Relaxed point defects in Cu3PSe2S2 (Pmn21)

Each is one defect in a periodic cell, named by the atoms that it adds and removes. Nearby atoms may have rearranged, and its site needn't be the most stable one. Unless it was free, the lattice is the bulk crystal's, which may come from another functional.

Ru in place of one Cu atom (Cu23P8RuS16Se16, charge +1), loosely relaxed in r2SCAN:
64
Lattice="7.3707 6.5095 -6.2376 7.3707 -6.5095 -6.2376 -7.3707 6.5095 -6.2376" pbc="T T T"
P 7.359 5.253 -15.647
S 5.645 4.273 -14.956
S 9.102 4.299 -14.958
Se 3.717 7.686 -14.802
Cu 1.901 4.406 -12.763
Cu 5.518 4.278 -12.693
Cu 9.225 4.271 -12.696
Cu 1.873 10.786 -12.72
P 3.761 1.185 -12.613
Cu 7.426 1.079 -12.524
P 11.067 1.156 -12.53
P 3.695 7.698 -12.526
Cu 0.135 1.137 -12.269
S 5.471 2.167 -11.896
S 2.063 2.31 -11.928
S 9.351 2.168 -11.85
Se 3.708 5.607 -11.754
S 1.965 8.688 -11.85
Se -0.032 5.328 -11.714
Se 0.005 11.832 -11.654
Se 7.374 5.346 -11.631
Ru 1.561 2.003 -9.698
Cu -1.662 2.139 -9.559
Cu 5.575 2.215 -9.636
Cu 9.184 2.186 -9.59
Cu -1.779 8.694 -9.623
Cu 1.848 8.718 -9.584
P 7.333 -1.19 -9.453
P -0.029 5.277 -9.474
Cu 11.058 -1.079 -9.372
Cu 3.625 -1.018 -9.419
P 7.371 5.315 -9.385
Cu 3.602 5.33 -9.323
S 5.586 -2.169 -8.758
S 9.06 -2.165 -8.755
Se 3.579 1.264 -8.766
S 1.698 4.118 -8.78
S -1.743 4.302 -8.775
Se 7.336 0.913 -8.662
S 5.651 4.304 -8.722
S 9.093 4.296 -8.728
Se 0.046 7.36 -8.687
Se 3.687 7.605 -8.55
Se -3.659 7.653 -8.618
Se -0.028 0.906 -8.373
Cu 1.855 4.272 -6.553
Cu 5.472 -2.264 -6.502
Cu -1.847 4.277 -6.528
Cu 5.49 4.272 -6.475
P 3.654 1.18 -6.314
Cu 7.372 1.099 -6.246
Cu -0.007 1.161 -5.953
S 5.416 -4.344 -5.593
Se 3.675 -0.906 -5.559
S -1.995 2.23 -5.554
S 1.982 2.224 -5.568
S 5.398 2.168 -5.638
Se -3.675 5.608 -5.607
Se -0.001 5.337 -5.467
Se 3.666 5.567 -5.549
Cu -1.791 2.191 -3.282
Cu 1.807 2.225 -3.32
Cu 3.664 -1.124 -3.138
Se 0.026 0.886 -2.332

Ru in place of one Cu atom (Cu23P8RuS16Se16, charge +3), loosely relaxed in r2SCAN:
64
Lattice="7.3707 6.5095 -6.2376 7.3707 -6.5095 -6.2376 -7.3707 6.5095 -6.2376" pbc="T T T"
P 7.367 5.386 -15.623
S 5.656 4.348 -14.992
S 9.078 4.351 -14.991
Se 3.655 7.659 -14.788
Cu 5.466 4.273 -12.733
Cu 9.275 4.273 -12.732
Cu 1.897 10.858 -12.73
P 3.698 1.168 -12.562
P 11.035 1.172 -12.563
Cu 1.786 4.222 -12.638
Cu 7.369 1.106 -12.48
P 3.655 7.702 -12.548
S 5.402 2.18 -11.868
S 9.333 2.183 -11.865
Se 0.002 12.057 -11.946
Se 7.37 5.298 -11.753
Se 3.651 5.575 -11.825
S 1.938 8.743 -11.848
S 1.799 2.196 -11.682
Se -0.006 5.429 -11.621
Cu 5.57 2.178 -9.619
Cu 9.162 2.179 -9.617
Cu -1.828 8.747 -9.59
Cu 1.812 8.751 -9.595
Cu -1.849 2.261 -9.475
Cu 1.847 2.254 -9.471
P 7.364 5.224 -9.511
P 7.367 -1.202 -9.382
Cu 3.696 -1.114 -9.353
Cu 11.044 -1.117 -9.357
P -0.002 5.349 -9.381
Cu 3.701 5.384 -9.444
S 5.644 4.29 -8.777
S 9.086 4.291 -8.779
S 5.649 -2.197 -8.686
S 9.086 -2.198 -8.684
S -1.73 4.366 -8.697
S 1.724 4.36 -8.697
Se -0.002 0.95 -8.614
Se 7.367 0.894 -8.647
Se -0.005 7.463 -8.636
Se -3.664 7.624 -8.575
Se 3.649 7.623 -8.576
Se 3.712 1.15 -8.541
Cu 5.476 4.348 -6.489
Ru 7.371 -5.277 -6.412
Cu 5.578 -2.282 -6.406
Cu -1.844 4.279 -6.44
Cu 1.842 4.281 -6.442
P 3.707 1.188 -6.303
Cu -0.002 1.059 -6.226
Cu 7.368 1.134 -6.244
Se 3.719 -0.937 -5.581
S -1.979 2.168 -5.605
S 1.971 2.171 -5.607
S 5.425 2.232 -5.608
Se -3.677 5.568 -5.522
Se 3.673 5.57 -5.526
S 5.571 -4.309 -5.449
Se -0.001 5.361 -5.422
Cu -1.906 2.237 -3.346
Cu 1.888 2.237 -3.347
Cu 3.662 -1.126 -3.201
Se -0.009 0.904 -2.519

Ru in place of one Cu atom (Cu23P8RuS16Se16, charge -1), loosely relaxed in r2SCAN:
64
Lattice="7.3707 6.5095 -6.2376 7.3707 -6.5095 -6.2376 -7.3707 6.5095 -6.2376" pbc="T T T"
P 7.407 5.335 -15.671
Cu 3.687 5.379 -15.587
S 9.104 4.314 -14.931
S 5.698 4.351 -14.942
Se 3.715 7.657 -14.79
P 2.562 0.801 -12.819
Ru 0.366 1.143 -12.655
Cu 5.645 4.156 -12.687
Cu 1.883 4.321 -12.733
Cu 9.326 4.282 -12.683
Cu 1.782 10.71 -12.634
P 11.132 1.18 -12.536
P 3.678 7.676 -12.534
Cu -0.021 7.631 -12.448
Cu 7.439 1.229 -12.33
Se -0.08 11.959 -11.923
S 5.514 2.152 -11.842
S 9.435 2.192 -11.826
Se 3.8 5.55 -11.844
S 1.941 8.649 -11.792
Se 0.019 5.379 -11.657
Se 7.453 5.389 -11.712
S 2.071 2.399 -11.566
Cu 5.771 2.218 -9.679
Cu -1.792 2.223 -9.631
Cu 9.215 2.209 -9.577
Cu -1.682 8.773 -9.601
P 7.395 5.262 -9.481
Cu 1.769 8.698 -9.528
P 7.388 -1.21 -9.421
Cu 3.627 -1.073 -9.402
Cu 1.847 2.218 -9.354
P 0.013 5.343 -9.406
Cu 3.742 5.386 -9.436
S -1.709 4.324 -8.753
S 5.683 4.289 -8.768
S 9.1 -2.259 -8.75
S 5.636 -2.168 -8.738
S 9.115 4.308 -8.721
S 1.745 4.372 -8.692
Se -0.006 0.897 -8.621
Se 7.431 0.857 -8.605
Se 3.815 1.181 -8.551
Se 3.674 7.628 -8.555
Se -0.035 7.403 -8.549
Se -3.682 7.711 -8.506
Cu 5.585 -2.293 -6.485
Cu -1.901 4.33 -6.503
Cu 5.408 4.285 -6.532
Cu 1.822 4.288 -6.444
P 3.708 1.161 -6.32
Cu -0.009 1.13 -6.23
S 5.601 -4.396 -5.642
S -1.985 2.217 -5.628
S 1.979 2.18 -5.642
S 5.413 2.212 -5.594
Se -3.764 5.575 -5.571
Se 3.772 -0.927 -5.535
Se 3.655 5.597 -5.524
Se -0.031 5.374 -5.428
Cu 1.842 2.118 -3.409
Cu -1.929 2.281 -3.388
Cu 3.658 -1.026 -3.117
Se -0.089 0.885 -2.537

Ru in place of one Cu atom (Cu23P8RuS16Se16, charge -3), loosely relaxed in r2SCAN:
64
Lattice="7.3707 6.5095 -6.2376 7.3707 -6.5095 -6.2376 -7.3707 6.5095 -6.2376" pbc="T T T"
P 7.259 5.338 -15.601
Cu 3.716 5.222 -15.496
S 5.629 4.059 -15.009
S 8.988 4.244 -14.993
Se 3.642 7.54 -14.776
Cu 5.465 4.254 -12.76
Cu 1.716 4.497 -12.761
Cu 1.836 10.725 -12.788
Cu 9.221 4.309 -12.744
Cu 7.433 1.028 -12.642
P 11.04 1.223 -12.482
P 3.669 7.675 -12.518
P 3.646 1.157 -12.052
S 5.584 2.156 -11.926
S 9.274 2.188 -11.864
S 1.638 2.451 -11.892
Se -0.181 5.468 -11.789
Se 3.643 5.569 -11.751
S 1.943 8.67 -11.837
Se 7.33 5.379 -11.74
Se 0.095 11.908 -11.653
Se 11.345 -0.796 -11.623
Cu 5.581 2.301 -9.659
Se 3.461 1.249 -9.573
Cu 9.166 2.189 -9.595
Ru 1.636 2.966 -9.618
P 0.03 4.749 -9.648
Cu 1.691 8.622 -9.567
Cu 3.5 -1.182 -9.506
Cu -1.881 2.149 -9.507
P 7.413 5.311 -9.458
P 7.279 -1.16 -9.416
Cu 3.767 5.488 -9.371
Cu -1.706 8.34 -9.441
S 5.539 -2.143 -8.756
S -1.886 4.308 -8.835
S 9.157 4.334 -8.8
S 9.003 -2.167 -8.735
S 5.73 4.322 -8.727
Se 0.148 6.979 -8.737
Se 7.279 0.951 -8.635
Se 0.2 1.382 -8.597
Se 3.674 7.725 -8.509
Se -3.698 7.71 -8.253
S 2.646 4.147 -8.022
Cu -1.763 4.211 -6.596
Cu 5.345 -2.168 -6.5
Cu 5.816 4.097 -6.484
P 3.606 1.266 -6.438
Cu 7.232 -5.347 -6.187
Cu 0.095 1.2 -6.194
Cu 7.26 1.27 -6.207
Cu 2.135 4.344 -5.891
Se -3.624 5.383 -5.667
S 5.338 -4.23 -5.565
S -1.981 2.158 -5.592
Se 3.595 -0.82 -5.525
S 5.307 2.186 -5.453
S 1.962 2.166 -5.352
Se 0.028 5.324 -5.427
Cu -1.834 2.235 -3.333
Cu 3.672 -0.911 -3.115
Cu 1.847 2.157 -3.112
Se -0.052 0.869 -2.375

Ru in place of one Cu atom (Cu23P8RuS16Se16, charge -2, atomic moments summing to 0.8 μB), loosely relaxed in r2SCAN:
64
Lattice="7.3707 6.5095 -6.2376 7.3707 -6.5095 -6.2376 -7.3707 6.5095 -6.2376" pbc="T T T"
P 7.383 5.287 -15.687
Cu 3.689 5.381 -15.593
S 5.666 4.332 -14.922
S 9.103 4.303 -14.926
Se 3.719 7.659 -14.79
P 2.509 0.806 -12.822
Cu 1.898 4.364 -12.753
Ru 0.334 1.117 -12.658
Cu 5.645 4.16 -12.679
Cu 9.312 4.276 -12.685
Cu 1.828 10.694 -12.653
P 11.146 1.191 -12.529
Cu -0.011 7.635 -12.456
P 3.698 7.683 -12.527
Cu 7.453 1.243 -12.335
S 5.515 2.138 -11.859
S 9.439 2.191 -11.82
Se 3.806 5.57 -11.835
S 1.956 8.642 -11.792
Se -0.041 11.908 -11.822
Se 0.017 5.379 -11.667
Se 7.45 5.388 -11.706
S 2.09 2.444 -11.609
Cu 5.8 2.242 -9.704
Cu -1.779 2.204 -9.625
Cu 9.219 2.226 -9.572
Cu -1.709 8.765 -9.59
P 7.375 5.305 -9.467
Cu 1.775 8.69 -9.523
P 7.393 -1.205 -9.427
Cu 3.619 -1.07 -9.408
Cu 1.875 2.194 -9.405
P 0.018 5.333 -9.417
Cu 3.741 5.382 -9.426
S 9.1 -2.255 -8.755
S -1.711 4.322 -8.765
S 5.637 -2.159 -8.743
S 1.746 4.349 -8.701
S 5.682 4.298 -8.74
S 9.097 4.32 -8.72
Se 0.014 0.868 -8.643
Se 7.435 0.865 -8.609
Se 3.838 1.187 -8.563
Se -0.035 7.394 -8.56
Se 3.684 7.625 -8.553
Se -3.686 7.702 -8.499
Cu 5.582 -2.293 -6.488
Cu -1.9 4.338 -6.512
Cu 5.467 4.284 -6.494
Cu 1.838 4.299 -6.449
P 3.714 1.156 -6.329
Cu -0.014 1.126 -6.242
S 1.985 2.183 -5.661
S 5.615 -4.397 -5.645
S -1.972 2.236 -5.629
S 5.412 2.199 -5.591
Se -3.754 5.593 -5.577
Se 3.765 -0.935 -5.542
Se 3.678 5.601 -5.532
Se -0.023 5.38 -5.433
Cu 1.877 2.132 -3.433
Cu -1.914 2.284 -3.382
Cu 3.641 -1.026 -3.119
Se -0.061 0.934 -2.554

Ru in place of one Cu atom (Cu23P8RuS16Se16, atomic moments summing to 0.8 μB), loosely relaxed in r2SCAN:
64
Lattice="7.3707 6.5095 -6.2376 7.3707 -6.5095 -6.2376 -7.3707 6.5095 -6.2376" pbc="T T T"
P 7.352 5.251 -15.635
S 5.609 4.288 -14.956
S 9.097 4.277 -14.955
Se 3.73 7.704 -14.794
Cu 1.901 4.417 -12.759
Cu 5.517 4.278 -12.697
Cu 9.217 4.274 -12.696
Cu 1.861 10.803 -12.718
P 3.745 1.182 -12.616
Cu 7.429 1.079 -12.527
P 11.069 1.175 -12.522
P 3.706 7.714 -12.525
Cu 0.109 1.164 -12.237
S 5.466 2.162 -11.906
S 2.048 2.316 -11.933
S 1.969 8.701 -11.862
S 9.349 2.178 -11.838
Se 3.709 5.625 -11.755
Se -0.025 5.356 -11.695
Se 7.366 5.355 -11.625
Se 0.004 11.845 -11.647
Ru 1.574 2.023 -9.712
Cu -1.665 2.196 -9.565
Cu 5.519 2.224 -9.648
Cu 9.194 2.188 -9.576
Cu -1.82 8.725 -9.626
Cu 1.871 8.712 -9.611
P 7.339 -1.175 -9.44
Cu 3.626 -1.075 -9.402
Cu 11.045 -1.063 -9.375
P -0.007 5.343 -9.44
P 7.361 5.309 -9.379
Cu 3.606 5.354 -9.323
S 5.61 -2.174 -8.756
S 9.074 -2.151 -8.753
S 1.669 4.201 -8.767
S -1.732 4.345 -8.759
Se 7.322 0.932 -8.673
Se 3.574 1.205 -8.743
S 5.631 4.3 -8.724
S 9.092 4.3 -8.727
Se 0.018 7.442 -8.695
Se -3.675 7.656 -8.619
Se 3.699 7.627 -8.535
Se -0.025 0.914 -8.413
Cu 5.474 -2.218 -6.498
Cu -1.845 4.303 -6.51
Cu 1.873 4.302 -6.534
Cu 5.509 4.274 -6.471
Cu 7.373 1.109 -6.254
P 3.655 1.184 -6.31
Cu 0.002 1.162 -5.999
S 5.413 -4.306 -5.592
S -1.976 2.241 -5.56
S 1.977 2.237 -5.577
S 5.402 2.177 -5.636
Se -3.683 5.609 -5.59
Se 3.662 -0.905 -5.55
Se 0.007 5.345 -5.455
Se 3.687 5.588 -5.546
Cu -1.783 2.194 -3.293
Cu 1.791 2.234 -3.328
Cu 3.668 -1.121 -3.134
Se 0.023 0.877 -2.331

Ru in place of one Cu atom (Cu23P8RuS16Se16, charge +2, atomic moments summing to 0.9 μB), loosely relaxed in r2SCAN:
64
Lattice="7.3707 6.5095 -6.2376 7.3707 -6.5095 -6.2376 -7.3707 6.5095 -6.2376" pbc="T T T"
P 7.368 5.375 -15.633
S 5.661 4.333 -14.999
S 9.075 4.333 -14.996
Se 3.659 7.654 -14.794
Cu 9.27 4.25 -12.739
Cu 5.467 4.251 -12.74
Cu 1.894 10.854 -12.73
P 3.705 1.15 -12.576
P 11.036 1.152 -12.575
Cu 1.785 4.218 -12.638
P 3.654 7.687 -12.553
Cu 7.369 1.084 -12.477
S 5.408 2.163 -11.871
S 9.33 2.163 -11.871
S 1.945 8.734 -11.855
Se -0.003 12.032 -11.929
Se 7.369 5.287 -11.761
Se 3.651 5.56 -11.826
S 1.79 2.197 -11.681
Se -0.004 5.431 -11.628
Cu 5.571 2.166 -9.62
Cu 9.162 2.168 -9.621
Cu -1.822 8.739 -9.596
Cu 1.806 8.74 -9.603
Cu -1.839 2.244 -9.474
Cu 1.828 2.241 -9.473
P 7.364 5.201 -9.52
P 7.369 -1.22 -9.394
Cu 3.692 -1.119 -9.352
Cu 11.047 -1.12 -9.353
P -0.004 5.337 -9.388
Cu 3.7 5.372 -9.437
S 5.641 4.275 -8.776
S 9.088 4.275 -8.775
S 5.646 -2.209 -8.693
S 9.09 -2.207 -8.686
Se 7.369 0.872 -8.653
S -1.732 4.352 -8.7
S 1.725 4.351 -8.7
Se -0.004 0.925 -8.603
Se 3.702 1.145 -8.553
Se -0.004 7.438 -8.641
Se -3.667 7.616 -8.586
Se 3.65 7.616 -8.585
Cu 5.474 4.341 -6.493
Ru 7.37 -5.29 -6.41
Cu 5.577 -2.284 -6.409
Cu -1.846 4.25 -6.448
Cu 1.844 4.255 -6.447
P 3.708 1.178 -6.311
Cu -0.002 1.061 -6.204
Cu 7.368 1.143 -6.244
Se 3.715 -0.949 -5.583
S -1.981 2.149 -5.604
S 1.975 2.152 -5.601
S 5.419 2.223 -5.611
Se -3.667 5.57 -5.525
Se 3.666 5.571 -5.527
S 5.575 -4.308 -5.448
Se -0.001 5.336 -5.424
Cu -1.889 2.224 -3.344
Cu 1.865 2.224 -3.339
Cu 3.66 -1.14 -3.193
Se -0.011 0.856 -2.523

Ti in place of one Cu atom (Cu23P8S16Se16Ti, charge +3), loosely relaxed in r2SCAN:
64
Lattice="7.3707 6.5095 -6.2376 7.3707 -6.5095 -6.2376 -7.3707 6.5095 -6.2376" pbc="T T T"
P 7.374 5.273 -15.585
S 5.632 4.301 -14.969
S 9.112 4.304 -14.962
Se 3.68 7.679 -14.792
Cu 1.823 4.311 -12.728
Cu 5.506 4.292 -12.692
Cu 9.235 4.298 -12.682
Cu 1.919 10.822 -12.743
P 3.822 1.118 -12.595
P 10.918 1.131 -12.59
Cu 7.363 1.057 -12.531
P 3.687 7.701 -12.539
Ti -0.005 1.252 -12.188
S 5.476 2.172 -11.872
S 9.248 2.172 -11.879
S 1.962 8.722 -11.865
S 2.113 2.265 -11.834
Se 3.672 5.597 -11.811
Se -0.002 5.377 -11.675
Se 0.01 11.854 -11.698
Se 7.369 5.36 -11.629
Cu -1.785 2.174 -9.619
Cu 1.763 2.17 -9.626
Cu 5.54 2.215 -9.6
Cu 9.187 2.198 -9.614
Cu -1.822 8.718 -9.626
Cu 1.822 8.722 -9.617
P 7.373 -1.162 -9.442
Cu 3.691 -1.082 -9.363
Cu 11.051 -1.088 -9.363
P 7.365 5.245 -9.4
P -0.003 5.305 -9.425
Cu 3.645 5.392 -9.396
S 5.657 -2.165 -8.75
S 9.087 -2.164 -8.741
Se -0.009 0.898 -8.687
Se 7.362 0.929 -8.669
S -1.723 4.295 -8.749
S 1.715 4.294 -8.743
S 5.615 4.319 -8.74
S 9.109 4.305 -8.747
Se -0.002 7.405 -8.697
Se 3.675 1.18 -8.561
Se 3.669 7.646 -8.582
Se -3.672 7.65 -8.586
Cu 5.543 -2.194 -6.504
Cu -1.812 4.224 -6.495
Cu 1.845 4.237 -6.486
Cu 5.464 4.321 -6.495
Cu 7.372 1.128 -6.251
P 3.676 1.196 -6.304
Cu 0.002 1.103 -6.237
S 5.243 -4.23 -5.591
Se 3.699 -0.906 -5.568
S -1.944 2.157 -5.586
S 1.94 2.161 -5.585
S 5.404 2.215 -5.632
Se -3.628 5.569 -5.55
Se 3.644 5.583 -5.543
Se 0.01 5.335 -5.449
Cu -1.805 2.217 -3.322
Cu 1.797 2.222 -3.319
Cu 3.705 -1.115 -3.147
Se -0.002 0.976 -2.165

Ti in place of one Cu atom (Cu23P8S16Se16Ti, charge +1), relaxed in r2SCAN:
64
Lattice="7.3707 6.5095 -6.2376 7.3707 -6.5095 -6.2376 -7.3707 6.5095 -6.2376" pbc="T T T"
P 7.372 5.284 -15.657
S 5.652 4.305 -14.988
S 9.092 4.304 -14.988
Se 3.709 7.679 -14.764
Cu 1.851 10.785 -12.797
Cu 1.844 4.311 -12.701
Cu 5.473 4.26 -12.726
Cu 9.272 4.265 -12.726
P 3.811 1.115 -12.578
P 10.932 1.116 -12.579
Cu 7.373 1.062 -12.519
P 3.699 7.695 -12.52
Ti 0.001 1.377 -12.11
S 5.476 2.156 -11.873
S 9.268 2.159 -11.875
Se 3.688 5.599 -11.776
S 1.974 8.715 -11.84
Se 0.002 11.94 -11.776
S 2.174 2.297 -11.742
Se 7.372 5.236 -11.723
Se 0.001 5.369 -11.652
Cu -1.751 2.199 -9.554
Cu 1.751 2.203 -9.554
Cu 5.547 2.158 -9.616
Cu 9.191 2.161 -9.619
Cu -1.845 8.709 -9.589
Cu 1.846 8.708 -9.591
P 7.373 -1.159 -9.403
Cu 3.653 -1.068 -9.394
Cu 11.094 -1.067 -9.397
P 0.001 5.308 -9.395
Cu 3.71 5.349 -9.372
P 7.37 5.359 -9.444
S 5.659 4.253 -8.803
S 9.083 4.255 -8.803
S 5.625 -2.108 -8.713
S 9.121 -2.107 -8.712
Se 7.371 0.927 -8.654
S -1.719 4.318 -8.7
S 1.723 4.319 -8.698
Se 0.001 7.414 -8.678
Se 0.001 0.883 -8.636
Se -3.702 7.623 -8.574
Se 3.703 7.622 -8.575
Se 3.66 1.168 -8.526
Cu 5.521 4.275 -6.558
Cu 5.528 -2.198 -6.465
Cu -1.837 4.218 -6.446
Cu 1.837 4.219 -6.443
P 3.674 1.184 -6.282
Cu 0.002 1.013 -6.167
Cu 7.37 1.131 -6.239
S 5.397 2.206 -5.599
Se -3.69 5.554 -5.56
Se 3.692 5.555 -5.562
S 5.199 -4.212 -5.504
Se 3.687 -0.911 -5.535
S -1.928 2.147 -5.548
S 1.931 2.146 -5.549
Se 0.001 5.337 -5.418
Cu -1.803 2.28 -3.279
Cu 1.802 2.282 -3.28
Cu 3.664 -1.159 -3.13
Se 0.001 1.314 -1.937

Ti in place of one Cu atom (Cu23P8S16Se16Ti, charge -1), relaxed in r2SCAN:
64
Lattice="7.3707 6.5095 -6.2376 7.3707 -6.5095 -6.2376 -7.3707 6.5095 -6.2376" pbc="T T T"
P 7.319 5.332 -15.587
Cu 3.734 5.175 -15.379
S 9.043 4.176 -15.05
S 5.681 4.043 -15.047
Se 3.743 7.531 -14.809
Cu 5.523 4.222 -12.803
Cu 9.113 4.206 -12.807
Cu 1.906 10.775 -12.763
Cu 7.391 1.015 -12.574
P 3.754 1.134 -12.567
Cu 1.728 4.226 -12.559
P 3.698 7.674 -12.557
P 11.079 1.195 -12.531
Cu -0.056 1.026 -12.405
S 1.952 2.126 -11.877
S 5.451 2.142 -11.865
S 9.318 2.158 -11.871
S 1.97 8.673 -11.905
Se 3.701 5.565 -11.808
Se -0.124 5.41 -11.747
Se 7.351 5.4 -11.746
Se 0.066 11.77 -11.657
Se 11.336 -0.782 -11.55
Cu -1.628 8.451 -9.671
Cu 1.735 8.586 -9.665
Cu 5.456 2.174 -9.608
Cu 9.283 2.176 -9.616
Cu -1.922 2.309 -9.624
Ti 1.556 3.101 -9.597
P -0.184 4.993 -9.501
P 7.424 5.28 -9.472
Cu 3.949 5.595 -9.452
P 7.342 -1.177 -9.429
Cu 3.563 -1.105 -9.365
S 5.597 -2.153 -8.803
S 5.737 4.297 -8.773
S 9.148 4.299 -8.789
S -2.071 4.43 -8.788
Se 7.366 0.94 -8.73
Se 0.082 7.136 -8.711
S 9.023 -2.194 -8.64
Se 3.519 1.191 -8.642
Se 0.083 1.715 -8.483
Se -3.668 7.731 -8.549
Se 3.724 7.784 -8.549
S 2.513 4.486 -8.205
Cu 5.446 -2.198 -6.566
Cu 5.596 4.249 -6.508
Cu -1.844 4.284 -6.542
Cu 7.357 1.149 -6.33
P 3.653 1.196 -6.349
Cu 0.028 1.239 -6.159
Cu 2.205 4.347 -6.035
Se 3.595 -0.914 -5.661
S 5.396 2.17 -5.661
S 5.41 -4.257 -5.637
S -2.011 2.211 -5.574
S 2.02 2.183 -5.471
Se -3.651 5.576 -5.547
Se 0.078 5.28 -5.443
Cu 3.509 -0.949 -3.277
Cu -1.734 2.223 -3.335
Cu 1.763 2.225 -3.239
Se 0.005 0.843 -2.381

Ti in place of one Cu atom (Cu23P8S16Se16Ti, atomic moments summing to 0.7 μB), relaxed in r2SCAN:
64
Lattice="7.3707 6.5095 -6.2376 7.3707 -6.5095 -6.2376 -7.3707 6.5095 -6.2376" pbc="T T T"
P 7.372 5.249 -15.647
S 5.636 4.281 -14.991
S 9.109 4.281 -14.991
Se 3.746 7.687 -14.765
Cu 1.898 10.796 -12.826
Cu 5.47 4.231 -12.738
Cu 9.274 4.232 -12.738
Cu 1.841 4.376 -12.689
P 3.773 1.133 -12.57
P 10.973 1.132 -12.571
Cu 7.373 1.073 -12.501
P 3.715 7.693 -12.52
Ti 0.002 1.288 -12.077
S 5.459 2.144 -11.874
S 9.287 2.145 -11.877
S 1.997 8.722 -11.853
Se 3.708 5.602 -11.77
S 2.074 2.359 -11.716
Se 7.372 5.192 -11.744
Se 0 11.817 -11.729
Se 0 5.445 -11.635
Cu 5.514 2.14 -9.625
Cu 9.225 2.143 -9.629
Cu -1.857 8.692 -9.608
Cu 1.859 8.692 -9.61
Cu -1.697 2.225 -9.54
Cu 1.698 2.228 -9.541
P 7.37 5.376 -9.466
Cu 3.658 -1.059 -9.393
P 7.373 -1.148 -9.384
Cu 11.09 -1.058 -9.394
P 0.001 5.343 -9.387
Cu 3.716 5.344 -9.366
S 5.66 4.234 -8.821
S 9.082 4.236 -8.82
S 5.623 -2.092 -8.697
S 9.123 -2.091 -8.696
Se 7.371 0.951 -8.663
S -1.713 4.342 -8.684
S 1.716 4.343 -8.682
Se 0.002 7.444 -8.662
Se 0.002 0.839 -8.613
Se -3.708 7.619 -8.573
Se 3.71 7.618 -8.574
Se 3.623 1.176 -8.527
Cu 5.471 4.285 -6.589
Cu 5.53 -2.135 -6.452
Cu -1.83 4.226 -6.43
Cu 1.83 4.227 -6.427
P 3.658 1.183 -6.282
Cu 7.372 1.173 -6.254
Cu 0 0.99 -6.133
S 5.376 2.212 -5.613
Se -3.688 5.559 -5.556
Se 3.69 5.558 -5.557
S 5.303 -4.151 -5.478
Se 3.666 -0.907 -5.531
S -1.914 2.149 -5.54
S 1.916 2.148 -5.54
Se 0.001 5.345 -5.4
Cu -1.793 2.286 -3.27
Cu 1.794 2.288 -3.271
Cu 3.658 -1.164 -3.125
Se 0.002 1.382 -1.892

Ti in place of one Cu atom (Cu23P8S16Se16Ti, charge +2, atomic moments summing to 0.8 μB), loosely relaxed in r2SCAN:
64
Lattice="7.3707 6.5095 -6.2376 7.3707 -6.5095 -6.2376 -7.3707 6.5095 -6.2376" pbc="T T T"
P 7.37 5.264 -15.583
S 5.634 4.295 -14.96
S 9.107 4.296 -14.96
Se 3.683 7.678 -14.788
Cu 1.825 4.318 -12.732
Cu 5.527 4.294 -12.689
Cu 9.215 4.296 -12.689
Cu 1.907 10.819 -12.738
P 3.819 1.14 -12.582
P 10.92 1.141 -12.582
Cu 7.369 1.076 -12.529
P 3.688 7.7 -12.543
Ti -0.003 1.202 -12.251
S 5.478 2.182 -11.858
S 9.259 2.182 -11.863
S 1.969 8.723 -11.861
S 2.102 2.271 -11.823
Se 3.682 5.596 -11.81
Se -0.003 5.389 -11.677
Se -0.001 11.807 -11.664
Se 7.372 5.39 -11.629
Cu -1.775 2.178 -9.613
Cu 1.758 2.18 -9.618
Cu 5.543 2.206 -9.594
Cu 9.187 2.205 -9.6
Cu -1.832 8.714 -9.612
Cu 1.828 8.716 -9.614
P 7.369 -1.17 -9.434
Cu 3.689 -1.087 -9.368
Cu 11.054 -1.088 -9.367
P -0.002 5.314 -9.431
P 7.368 5.263 -9.39
Cu 3.645 5.383 -9.401
S 5.649 -2.173 -8.742
S 9.09 -2.17 -8.742
Se -0.005 0.889 -8.68
Se 7.369 0.912 -8.662
S -1.713 4.301 -8.737
S 1.709 4.3 -8.733
S 5.622 4.313 -8.745
S 9.114 4.311 -8.746
Se -0.001 7.408 -8.688
Se 3.674 1.17 -8.551
Se -3.672 7.637 -8.574
Se 3.666 7.637 -8.574
Cu 5.537 -2.193 -6.495
Cu -1.826 4.239 -6.486
Cu 1.832 4.243 -6.48
Cu 5.462 4.309 -6.5
Cu 7.37 1.141 -6.25
P 3.679 1.191 -6.306
Cu 0.001 1.127 -6.248
S 5.264 -4.238 -5.582
Se 3.686 -0.912 -5.569
S -1.95 2.169 -5.594
S 1.949 2.17 -5.593
S 5.399 2.213 -5.621
Se -3.647 5.586 -5.549
Se 3.649 5.589 -5.547
Se 0.001 5.348 -5.442
Cu -1.832 2.228 -3.335
Cu 1.825 2.231 -3.334
Cu 3.718 -1.127 -3.159
Se -0.002 0.936 -2.312
